Relaxed structures from a DFT study of an O vacancy near the interface of HfO2/SiO2 on Si(001)

They can include metastable forms and reference structures, such as a clean host or a free molecule. Learned potentials proposed many of the starting structures, and made any amorphous part.

A periodic cell (H4Hf33O129Si122), relaxed in HSE06:
288
Lattice="10.8885 0 0 0 10.8885 0 1.0762 -0.3654 37.9438" pbc="T T T"
O 2.868 2.736 0.158
O 8.339 8.133 0.215
Si 4.046 3.86 0.285
Si 2.042 7.088 0.295
Si 9.488 9.28 0.257
Si 1.61 1.74 0.435
Si 4.138 9.432 0.435
Si 7.224 6.992 0.504
Si 7.523 1.808 0.58
Si 9.19 3.585 0.619
Si 0.277 8.156 1.512
Si 2.847 0.074 1.635
Si 8.506 0.029 1.71
Si 5.687 2.796 1.657
Si 3.034 5.495 1.676
Si 5.652 8.212 1.747
Si 8.327 5.4 1.801
Si 0.116 2.779 1.859
Si 4.29 1.4 2.985
Si 9.814 6.814 2.98
Si 1.543 9.538 2.99
Si 7.055 9.589 3.045
Si 1.581 4.187 3.05
Si 4.35 6.813 3.11
Si 9.799 1.305 3.191
Si 6.941 4.119 3.156
Si 5.648 0.041 4.379
Si 8.363 2.719 4.431
Si 2.941 2.765 4.366
Si 0.232 5.506 4.427
Si 2.927 8.2 4.374
Si 8.427 8.179 4.356
Si 0.272 -0.043 4.485
Si 5.653 5.482 4.522
Si 1.621 1.389 5.772
Si 6.996 1.378 5.775
Si 4.264 4.098 5.795
Si 9.749 4.106 5.759
Si 1.583 6.86 5.772
Si 7.073 6.851 5.787
Si 9.749 9.51 5.787
Si 4.299 9.554 5.75
Si 2.964 0.032 7.143
Si 8.375 0.009 7.102
Si 0.226 2.741 7.116
Si 5.648 2.743 7.127
Si 2.922 5.487 7.125
Si 8.405 5.462 7.146
Si 5.676 8.203 7.122
Si 0.219 8.171 7.152
Si 4.325 1.391 8.51
Si 9.729 1.374 8.462
Si 1.572 4.127 8.476
Si 7.011 4.096 8.483
Si 4.307 6.824 8.478
Si 9.755 6.819 8.522
Si 1.583 9.543 8.484
Si 7.039 9.559 8.49
Si 11.067 -0.01 9.813
Si 8.357 2.718 9.836
Si 2.963 2.796 9.82
Si 5.658 5.457 9.845
Si 2.962 8.194 9.842
Si 5.703 0.035 9.853
Si 11.108 5.453 9.869
Si 8.377 8.188 9.861
Si 1.571 1.391 11.056
Si 9.693 4.096 11.179
Si 1.594 6.832 11.2
Si 6.997 6.827 11.205
Si 4.364 9.547 11.185
Si 9.715 9.547 11.249
Si 7.035 1.369 11.271
Si 4.325 4.117 11.255
Si 2.976 0.098 12.384
Si 11.067 2.664 12.414
Si 5.683 2.739 12.639
Si 2.973 5.527 12.588
Si 8.347 5.473 12.555
Si 5.689 8.19 12.616
Si 11.116 8.182 12.559
Si 8.336 -0.032 12.678
Si 1.536 4.051 13.689
Si 1.677 9.615 13.724
Si 4.285 1.323 13.915
Si 9.79 1.333 13.908
Si 9.737 6.826 13.915
Si 7.02 4.132 14.004
Si 4.263 6.927 14.034
Si 7.01 9.487 14.137
Si 2.625 2.526 15.047
Si 10.937 5.187 15.048
Si 0.565 0.191 15.139
Si 8.727 2.975 15.166
Si 3.287 8.784 15.199
Si 5.102 10.407 15.214
Si 5.861 5.772 15.297
Si 8.246 7.854 15.449
O 1.57 1.398 15.578
O 9.842 4.09 15.646
O 7.064 6.775 15.747
H 0.829 5.806 16.14
O 3.036 3.338 16.393
O 8.17 2.205 16.496
O 11.21 10.258 16.541
H 5.377 -0.054 16.616
O 5.133 5.402 16.707
O 2.5 8.669 16.667
O 8.912 8.105 16.939
Si 1.293 9.376 17.512
Si 2.576 3.398 17.94
O 6.461 3.534 17.899
Si 7.857 2.722 17.994
O 10.038 5.935 17.989
O 1.059 4.002 18.073
Si 5.31 4.645 18.112
Si 9.794 7.524 18.182
O 11.231 8.264 18.201
O 9.211 3.497 18.476
O 2.651 1.919 18.56
O 3.818 4.22 18.612
Si 10.491 4.512 18.636
O 1.967 10.276 18.675
O 7.476 1.503 18.958
O 5.938 5.563 19.29
Si 2.054 0.774 19.509
O 9.026 7.767 19.621
O 11.436 1.268 19.885
O 6.654 10.086 19.975
Si 7.524 0.554 20.25
O 10.697 4.74 20.211
O 9.114 0.257 20.461
Si 6.365 5.189 20.808
O 2.919 0.607 20.857
Si 10.381 1.034 21.058
O 7.804 4.537 21.099
Si 9.188 7.993 21.221
Hf 5.983 8.804 21.295
O 5.257 4.169 21.442
O 6.355 6.663 21.505
O 7.054 1.22 21.635
O 10.341 8.952 21.631
O 3.232 5.774 21.677
Hf 9.7 4.47 21.824
O 10.024 2.418 21.899
O 4.141 8.24 21.89
O 7.836 8.559 22.032
O 9.301 6.578 22.065
O 2.832 3.163 22.178
Si 3.868 4.383 22.201
O 1.546 7.719 22.16
O 11.041 0.287 22.337
Si 3.005 7.202 22.38
O 5.406 10.264 22.578
Hf 3.118 1.05 22.77
Hf 0.688 9.247 23.139
O 11.261 4.811 23.155
Hf 7.562 6.638 23.323
O 2.586 9.975 23.286
Hf 6.564 0.857 23.523
O 4.871 1.939 23.579
O 1.573 1.83 23.728
O 6.455 5.016 23.834
O 3.824 4.612 23.855
O 8.839 4.873 23.948
Hf 10.424 1.552 23.952
O 8.392 1.991 24.007
O 3.336 7.222 24.052
O 5.867 7.613 24.052
Hf 4.433 9.204 24.132
Hf 1.829 3.839 24.183
Hf 10.409 6.042 24.731
O 11.448 7.838 24.67
O 10.629 10.623 24.741
O 8.71 7.443 24.784
O 6.211 10.162 24.893
Hf 7.485 3.615 25.022
Hf 5.027 5.925 24.998
O 3.702 0.333 25.086
O 10.988 3.067 25.266
O 6.559 1.683 25.53
O 1.358 5.491 25.461
Hf 4.52 2.191 25.714
O 2.698 3.012 25.898
O 5.57 4.013 25.938
Hf 2.145 7.32 26.018
O 3.697 8.778 26.033
O 6.68 6.275 26.339
O 3.74 6.027 26.516
O 8.599 9.767 26.525
O 9.767 5.997 26.607
Hf 6.821 -0.237 26.752
Hf 8.288 7.581 26.784
Hf 10.518 10.43 26.797
O 1.448 0.774 26.871
O 7.968 3.756 26.92
O 1.272 9.124 26.884
Hf 3.011 10.471 26.925
O 9.917 1.456 27.057
Hf 0.92 2.711 27.164
O 4.68 0.904 27.361
O 6.486 8.837 27.569
Hf 6.493 4.92 27.903
O 9.962 7.931 28.022
O 1.931 6.902 28.074
O 7.243 1.138 28.192
O 10.37 3.912 28.209
O 2.222 3.786 28.325
Hf 8.855 2.498 28.392
O 4.89 3.682 28.476
Hf 3.363 5.468 28.504
O 8.008 6.175 28.551
Hf 9.94 5.856 28.748
O 5.199 6.406 28.856
O 2.771 9.71 28.892
O 10.609 10.323 28.878
Hf 11.707 8.504 28.981
Hf 5.575 1.88 29.207
O 0.911 1.862 29.375
O 7.276 3.463 29.417
Hf 5.747 8.347 29.391
O 5.378 10.481 29.676
O 3.708 1.502 29.907
O 11.052 6.927 30.109
Hf 2.343 2.973 30.205
O 9.252 1.868 30.274
O 2.892 5.092 30.387
O 7.357 8.231 30.372
Hf 10.879 0.481 30.591
Hf 3.584 10.37 30.551
O 9.513 4.641 30.763
O 4.4 8.475 30.933
O 0.898 9.345 30.888
O 5.83 2.49 31.249
Hf 7.9 3.24 31.409
O 1.938 0.803 31.628
O 1.031 3.67 31.662
Si 7.706 8.419 31.936
Si 10.554 4.485 31.974
O 3.483 3.365 32.08
O 7.057 4.921 32.109
Hf 11.142 7.861 32.148
O 9.163 7.849 32.179
O 9.872 0.103 32.285
O 2.391 7.185 32.264
O 7.464 9.959 32.326
Si 4.807 2.576 32.521
Hf 2.462 5.143 32.487
O 7.803 1.707 32.638
O 11.22 5.803 32.61
O 6.519 7.593 32.761
O 3.2 9.8 32.768
Si 8.406 0.252 32.938
O 4.236 1.087 32.869
Hf 4.036 7.904 32.927
Si 2.729 0.441 33.025
O 4.754 5.974 33.035
O 9.763 3.59 33.099
Si 6.408 5.954 33.13
O 5.418 3.28 33.853
O 11.175 8.736 33.917
O 1.917 0.768 34.34
O 2.444 5.211 34.411
O 7.23 5.856 34.526
O 8.262 0.071 34.559
Si 9.991 3.432 34.758
O 11.51 2.867 35.096
O 3.488 2.509 35.346
O 8.792 2.505 35.272
O 9.652 4.901 35.317
Si 2.579 6.6 35.313
O 9.307 7.455 35.26
Si 5.11 2.776 35.388
Si 10.799 8.145 35.366
O 6.203 1.558 35.53
Si 1.955 1.942 35.47
Si 8.522 6.066 35.501
Si 7.815 1.242 35.577
O 1.019 7.033 35.7
O 5.445 3.785 36.621
O 10.82 9.231 36.606
O 2.962 5.979 36.815
O 1.873 1.257 36.933
O 7.884 6.014 36.99
O 8.159 0.796 37.078
H 10.748 3.635 37.231
H 5.875 9.657 37.184
O 4.125 7.958 37.874

A periodic cell (H4Hf33O129Si122), relaxed in HSE06:
288
Lattice="10.8885 0 0 0 10.8885 0 1.0762 -0.3654 37.9438" pbc="T T T"
O 2.907 2.552 0.135
Si 1.85 6.857 0.128
Si 1.557 1.652 0.328
Si 4.041 3.714 0.294
O 8.249 8.001 0.258
Si 9.47 9.072 0.343
Si 3.955 9.177 0.288
Si 7.119 6.868 0.533
Si 7.471 1.664 0.563
Si 9.091 3.443 0.588
Si 2.731 10.78 1.508
Si 2.933 5.358 1.585
Si 0.239 7.946 1.563
Si 5.638 2.626 1.667
Si 5.51 8.086 1.7
Si 8.448 10.77 1.69
Si 0.058 2.658 1.786
Si 8.236 5.253 1.787
Si 4.193 1.21 2.91
Si 1.502 4.059 2.998
Si 9.726 6.643 2.99
Si 1.483 9.402 2.967
Si 6.951 9.458 2.994
Si 9.741 1.193 3.144
Si 4.234 6.674 3.058
Si 6.871 3.972 3.154
Si 2.867 2.618 4.296
Si 8.334 8.051 4.316
Si 5.569 10.801 4.345
Si 8.313 2.593 4.413
Si 0.172 5.361 4.417
Si 2.862 8.076 4.355
Si 0.201 10.725 4.445
Si 5.562 5.356 4.478
Si 1.554 1.268 5.735
Si 6.926 1.255 5.739
Si 4.184 3.962 5.745
Si 1.512 6.741 5.748
Si 4.239 9.43 5.73
Si 9.669 9.392 5.743
Si 9.691 3.976 5.751
Si 6.989 6.725 5.752
Si 5.588 2.635 7.09
Si 11.064 2.623 7.099
Si 2.862 5.368 7.09
Si 8.343 5.353 7.115
Si 5.62 8.09 7.102
Si 11.038 8.066 7.118
Si 2.907 10.813 7.111
Si 8.312 10.787 7.072
Si 9.67 1.266 8.436
Si 4.248 6.712 8.449
Si 1.522 9.441 8.45
Si 4.269 1.289 8.482
Si 1.517 4.022 8.457
Si 6.951 3.991 8.452
Si 9.693 6.718 8.495
Si 6.983 9.454 8.468
Si 5.656 -0.055 9.83
Si 8.31 2.627 9.809
Si 2.92 2.704 9.8
Si 5.612 5.364 9.818
Si 11.06 5.365 9.845
Si 2.913 8.101 9.809
Si 8.33 8.097 9.843
Si 11.019 10.785 9.787
Si 1.523 1.302 11.034
Si 6.992 1.286 11.248
Si 4.283 4.033 11.234
Si 9.645 4.011 11.157
Si 6.948 6.74 11.183
Si 1.551 6.751 11.178
Si 4.314 9.46 11.16
Si 9.674 9.464 11.228
Si 2.936 0.021 12.367
Si 11.032 2.59 12.393
Si 8.309 5.401 12.536
Si 11.086 8.115 12.541
Si 5.651 2.668 12.619
Si 2.944 5.459 12.566
Si 5.65 8.115 12.595
Si 8.306 -0.101 12.657
Si 1.505 3.986 13.661
Si 1.639 9.552 13.723
Si 4.25 1.259 13.89
Si 9.756 1.269 13.896
Si 9.704 6.765 13.889
Si 6.983 4.068 13.993
Si 4.229 6.864 14.027
Si 6.982 9.419 14.111
Si 2.607 2.483 15.031
Si 10.914 5.133 15.014
Si 0.543 0.151 15.134
Si 8.705 2.927 15.148
Si 3.264 8.735 15.191
Si 5.08 10.349 15.187
Si 5.844 5.726 15.288
Si 8.234 7.805 15.436
O 1.548 1.362 15.566
O 9.819 4.043 15.622
O 7.059 6.72 15.735
H 0.807 5.755 16.106
O 3.033 3.31 16.369
O 8.172 2.183 16.503
H 5.358 -0.113 16.589
O 11.205 10.243 16.554
O 5.129 5.386 16.714
O 2.506 8.666 16.681
O 8.905 8.073 16.928
Si 1.298 9.373 17.523
Si 2.597 3.386 17.921
O 6.506 3.562 17.914
Si 7.89 2.731 17.992
O 10.045 5.934 17.996
O 1.088 4.008 18.073
Si 5.332 4.648 18.123
Si 9.799 7.524 18.177
O 11.238 8.255 18.203
O 2.662 1.905 18.539
O 9.252 3.491 18.475
O 3.843 4.192 18.607
Si 10.521 4.516 18.637
O 1.958 10.274 18.7
O 7.506 1.519 18.962
O 5.943 5.579 19.305
Si 2.063 0.783 19.512
O 9.057 7.8 19.629
O 0.568 1.301 19.901
O 6.687 10.131 20.009
O 10.731 4.758 20.212
Si 7.555 0.602 20.269
O 9.14 0.307 20.511
Si 6.404 5.242 20.821
O 2.933 0.653 20.867
Si 10.413 1.09 21.087
O 7.85 4.601 21.116
Si 9.242 8.051 21.224
Hf 6.025 8.858 21.333
O 5.31 4.227 21.485
O 6.398 6.721 21.51
O 7.079 1.303 21.636
O 10.4 9.007 21.639
O 3.293 5.845 21.729
Hf 9.747 4.534 21.836
O 10.071 2.481 21.923
O 4.178 8.317 21.927
O 7.891 8.614 22.045
O 9.357 6.639 22.077
O 2.877 3.239 22.206
Si 3.923 4.449 22.244
O 1.59 7.775 22.219
O 11.08 0.354 22.371
Si 3.055 7.272 22.43
O 5.444 10.346 22.598
Hf 3.16 1.122 22.77
O 11.311 4.881 23.175
Hf 0.734 9.322 23.166
Hf 7.615 6.714 23.335
O 2.632 10.053 23.32
Hf 6.606 0.95 23.522
O 4.912 2.023 23.581
O 1.63 1.904 23.758
O 3.881 4.673 23.902
O 6.503 5.103 23.871
Hf 10.481 1.635 23.983
O 8.447 2.072 24.027
O 8.893 4.958 23.975
O 3.396 7.3 24.101
O 5.92 7.701 24.058
Hf 1.873 3.917 24.215
Hf 4.487 9.295 24.165
Hf 10.476 6.135 24.741
O 11.505 7.938 24.718
O 10.691 -0.176 24.78
O 8.772 7.532 24.787
O 6.285 10.259 24.898
Hf 7.545 3.706 25.043
Hf 5.075 6.019 25.035
O 3.77 0.42 25.11
O 11.051 3.149 25.301
O 6.608 1.785 25.536
O 1.42 5.587 25.481
Hf 4.565 2.3 25.71
O 2.749 3.113 25.947
O 5.631 4.11 25.981
Hf 2.203 7.414 26.071
O 3.756 8.874 26.073
O 6.735 6.405 26.361
O 3.8 6.123 26.575
O 9.844 6.123 26.623
O 8.685 9.863 26.55
Hf 6.93 -0.09 26.73
Hf 8.384 7.673 26.789
Hf 10.602 10.536 26.837
O 1.51 0.882 26.897
O 8.031 3.874 26.935
O 1.347 9.229 26.936
Hf 3.077 10.586 26.952
O 9.978 1.555 27.099
Hf 0.997 2.824 27.218
O 4.724 1.06 27.381
O 6.534 8.994 27.542
Hf 6.564 5.051 27.92
O 2.002 7.027 28.136
O 10.041 8.037 28.076
O 7.302 1.272 28.198
O 10.436 4.032 28.214
Hf 8.927 2.621 28.42
O 2.273 3.939 28.39
O 4.949 3.872 28.538
Hf 3.439 5.599 28.591
O 8.087 6.29 28.553
Hf 10.016 5.968 28.797
O 5.27 6.581 28.888
O 2.813 9.908 28.944
O 10.686 10.436 28.927
Hf 0.884 8.621 29.052
Hf 5.644 2.042 29.212
Hf 5.829 8.518 29.329
O 0.977 1.993 29.407
O 7.346 3.586 29.428
O 5.445 -0.237 29.713
O 3.761 1.692 29.909
O 11.118 7.035 30.181
O 9.326 1.994 30.303
Hf 2.377 3.135 30.278
O 7.429 8.308 30.321
O 2.923 5.244 30.487
Hf 3.638 -0.261 30.569
Hf 10.945 0.59 30.633
O 9.599 4.795 30.726
O 4.397 8.621 30.835
O 0.936 9.435 30.969
O 5.88 2.639 31.241
Hf 7.956 3.339 31.441
O 2.004 0.896 31.638
O 1.075 3.745 31.748
Si 7.741 8.49 31.892
Si 10.598 4.581 31.972
O 7.046 5.036 32.099
O 3.552 3.515 32.162
Hf 11.182 7.923 32.218
O 9.188 7.95 32.238
O 7.447 10.025 32.246
O 9.887 0.116 32.275
O 2.459 7.324 32.338
Si 4.88 2.683 32.535
O 7.817 1.738 32.577
Hf 2.559 5.295 32.643
O 4.303 1.168 32.75
O 11.287 5.862 32.675
O 6.485 7.68 32.661
Hf 4.166 8.127 32.671
Si 8.407 0.287 32.896
O 3.262 9.926 32.877
O 9.626 3.696 32.973
O 4.699 6.125 33.038
Si 2.769 0.614 33.1
Si 6.353 6.042 33.107
O 5.559 3.319 33.866
O 11.362 8.34 34.137
O 1.949 1.09 34.329
O 8.241 0.033 34.497
O 2.598 5.448 34.592
O 7.045 5.994 34.554
Si 9.806 3.415 34.653
O 11.279 2.844 34.863
O 8.604 2.496 35.159
O 9.407 4.863 35.22
O 3.591 2.533 35.252
O 9.201 7.408 35.32
Si 5.164 2.751 35.38
Si 7.76 1.171 35.537
O 6.151 1.447 35.495
Si 8.355 6.048 35.521
Si 10.787 7.774 35.531
Si 1.923 2.358 35.578
O 11.541 6.405 36.003
Si 1.984 5.438 36.112
O 1.875 3.862 36.465
O 5.516 3.703 36.66
O 10.953 8.903 36.705
O 1.85 1.278 36.836
O 8.151 0.717 37.019
O 7.746 5.935 37.01
H 10.487 3.457 37.147
H 5.727 9.413 37.059
O 3.996 7.679 37.611
